Relaxed structures from a DFT study of the gas-phase reaction HfCp2Cl2 + Si(OH)(CH3)(OSiH3)2 → Hf(OSi(CH3)(OSiH3)2)Cp2Cl + HCl; second reactant: a molecular model of a silanol beside a methyl, surface modeled: a low-k organosilicate

They can include metastable forms and fragments. Learned potentials proposed many of the starting structures.

A free molecule (11 C, 1 Cl, 19 H, 1 Hf, 3 O and 3 Si atoms, singlet), relaxed in ωB97X-D3(BJ):
38
pbc="F F F"
Hf 0.221 -1.048 0.452
C -2.476 2.245 -1.437
H -3.2 1.839 -0.713
H -2.646 1.753 -2.407
H -2.679 3.32 -1.554
Si -0.746 1.966 -0.853
O -0.401 0.39 -0.752
O 0.319 2.656 -1.896
Si 1.719 2.096 -2.539
H 1.452 0.966 -3.471
H 2.649 1.625 -1.482
H 2.35 3.203 -3.299
O -0.566 2.688 0.604
Si 0.595 3.517 1.417
H 1.912 3.409 0.744
H 0.678 2.99 2.801
H 0.202 4.95 1.476
C -0.609 -0.91 2.84
H 0.072 -0.513 3.59
C -1.504 -0.15 2.051
H -1.622 0.932 2.083
C -2.179 -1.041 1.175
H -2.917 -0.762 0.423
C -1.688 -2.346 1.413
H -2.012 -3.253 0.905
C -0.706 -2.265 2.44
H -0.141 -3.097 2.86
C 0.871 -3.417 -0.076
H 0.577 -4.209 0.612
C 2.073 -2.682 -0.029
H 2.862 -2.782 0.715
C 2.064 -1.754 -1.11
H 2.838 -1.018 -1.324
C 0.862 -1.93 -1.826
H 0.539 -1.34 -2.682
C 0.101 -2.931 -1.172
H -0.878 -3.295 -1.484
Cl 2.013 0.198 1.502

The reactants' complex (11 C, 2 Cl, 20 H, 1 Hf, 3 O and 3 Si atoms, singlet), relaxed in ωB97X-D3(BJ):
40
pbc="F F F"
Hf 1.804 0.946 1.003
C 3.79 1.153 -0.485
H 4.772 1.159 -0.014
C 3.075 0.011 -0.913
H 3.425 -1.018 -0.857
C 1.817 0.441 -1.422
H 1.021 -0.19 -1.818
C 1.786 1.858 -1.345
H 0.958 2.489 -1.659
C 2.988 2.297 -0.749
H 3.245 3.326 -0.503
C 1.269 -1.479 1.07
H 1.254 -2.03 0.131
C 0.169 -0.824 1.663
H -0.838 -0.766 1.253
C 0.615 -0.227 2.875
H 0.008 0.38 3.546
C 1.984 -0.529 3.034
H 2.622 -0.191 3.848
C 2.405 -1.275 1.904
H 3.412 -1.655 1.728
Cl -0.203 2.334 1.051
Cl 3.144 2.302 2.467
C -3.652 -0.292 -2.653
H -4.424 0.488 -2.559
H -3.235 -0.237 -3.67
H -4.137 -1.273 -2.531
Si -2.326 -0.046 -1.395
O -1.59 1.383 -1.665
H -1.17 1.806 -0.899
O -1.219 -1.258 -1.5
Si -1.241 -2.89 -1.361
H -1.55 -3.296 0.034
H -2.251 -3.481 -2.278
H 0.109 -3.391 -1.726
O -2.917 -0.123 0.128
Si -3.575 0.822 1.299
H -2.812 0.629 2.556
H -3.551 2.249 0.896
H -4.982 0.396 1.515
